Relaxed surfaces of Ir2ZnB2 (I4/mmm)

Miller indices refer to the conventional cell with roughly a = 3.0 Å, c = 12.6 Å. A slab's termination, or an adsorbate's site, needn't be the most stable one. Unless it was free, the lattice is the bulk crystal's, which may come from another functional.

A (001) slab (4 B, 4 Ir and 2 Zn atoms), relaxed in RPBE with the first 6 atoms held:
10
Lattice="2.9981 0 0 0 2.9981 0 0 0 25.498" pbc="T T F"
Ir 0 0 5.99
B 1.499 0 7.452
B 0 1.499 7.452
Ir 1.499 1.499 9.021
Zn 0 0 10.673
Ir 1.499 1.499 12.325
B 1.499 0 13.882
B 0 1.499 13.882
Ir 0 0 15.45
Zn 1.499 1.499 17.07

A (001) slab with H added as an adsorbate (16 B, 1 H, 16 Ir and 8 Zn atoms), relaxed in RPBE with the first 24 atoms held:
41
Lattice="5.9963 0 0 0 5.9963 0 0 0 25.498" pbc="T T F"
Zn 1.499 1.499 5.928
Zn 4.497 1.499 5.928
Zn 1.499 4.497 5.928
Zn 4.497 4.497 5.928
Ir 0 0 7.549
Ir 2.998 0 7.549
Ir 0 2.998 7.549
Ir 2.998 2.998 7.549
B 1.499 0 9.117
B 4.497 0 9.117
B 0 1.499 9.117
B 2.998 1.499 9.117
B 1.499 2.998 9.117
B 4.497 2.998 9.117
B 0 4.497 9.117
B 2.998 4.497 9.117
Ir 1.499 1.499 10.673
Ir 4.497 1.499 10.673
Ir 1.499 4.497 10.673
Ir 4.497 4.497 10.673
Zn 0 0 12.325
Zn 2.998 0 12.325
Zn 0 2.998 12.325
Zn 2.998 2.998 12.325
Ir 1.497 1.499 13.985
Ir 4.5 1.499 13.985
Ir 1.501 4.497 13.988
Ir 4.495 4.497 13.988
B 0 4.497 15.51
B 2.998 4.497 15.533
B 1.465 0.032 15.562
B 4.531 0.032 15.562
B 0 1.499 15.629
B 2.998 1.499 15.552
B 1.465 2.966 15.562
B 4.531 2.966 15.562
Ir 2.998 3.014 17.004
Ir 2.998 5.98 17.004
Ir 0 3.107 17.055
Ir 0 5.887 17.055
H 0 4.497 18.342

A (001) slab with H added as an adsorbate (16 B, 1 H, 16 Ir and 8 Zn atoms), relaxed in RPBE with the first 24 atoms held:
41
Lattice="5.9963 0 0 0 5.9963 0 0 0 25.498" pbc="T T F"
Zn 1.499 1.499 5.928
Zn 4.497 1.499 5.928
Zn 1.499 4.497 5.928
Zn 4.497 4.497 5.928
Ir 0 0 7.549
Ir 2.998 0 7.549
Ir 0 2.998 7.549
Ir 2.998 2.998 7.549
B 1.499 0 9.117
B 4.497 0 9.117
B 0 1.499 9.117
B 2.998 1.499 9.117
B 1.499 2.998 9.117
B 4.497 2.998 9.117
B 0 4.497 9.117
B 2.998 4.497 9.117
Ir 1.499 1.499 10.673
Ir 4.497 1.499 10.673
Ir 1.499 4.497 10.673
Ir 4.497 4.497 10.673
Zn 0 0 12.325
Zn 2.998 0 12.325
Zn 0 2.998 12.325
Zn 2.998 2.998 12.325
Ir 1.5 1.5 13.986
Ir 4.496 1.5 13.986
Ir 1.5 4.496 13.986
Ir 4.496 4.496 13.987
B 3 1.477 15.549
B 1.477 3 15.549
B 4.514 2.999 15.549
B 2.999 4.514 15.549
B 1.447 0.001 15.566
B 4.542 0.001 15.566
B 0.001 1.447 15.566
B 0.001 4.542 15.566
Ir 2.996 2.996 16.997
Ir 5.992 2.996 17.021
Ir 2.996 5.992 17.021
Ir 5.992 5.992 17.09
H 5.968 5.968 18.776
